Relaxed crystal structures

BaCaFe4O8 (P-31m), relaxed in PBE:
{"group": "P-31m", "cell": {"a": 5.393, "c": 7.801}, "sites": [["Ba", "1a", 0, 0, 0], ["Ca", "1b", 0, 0, 0.5], ["Fe", "4h", "1/3", "2/3", 0.2363], ["O", "2c", "1/3", "2/3", 0], ["O", "6k", 0.3337, 0, 0.3007]]}

FeTa2O6 (Fddd), relaxed in PBE:
{"group": "Fddd", "origin": 1, "cell": {"a": 5.512, "b": 16.693, "c": 10.148}, "sites": [["Fe", "8a", 0, 0, 0], ["Ta", "16f", 0, 0.3327, 0], ["O", "16g", 0, 0, 0.2173], ["O", "32h", 0.998, 0.3361, 0.2022]]}
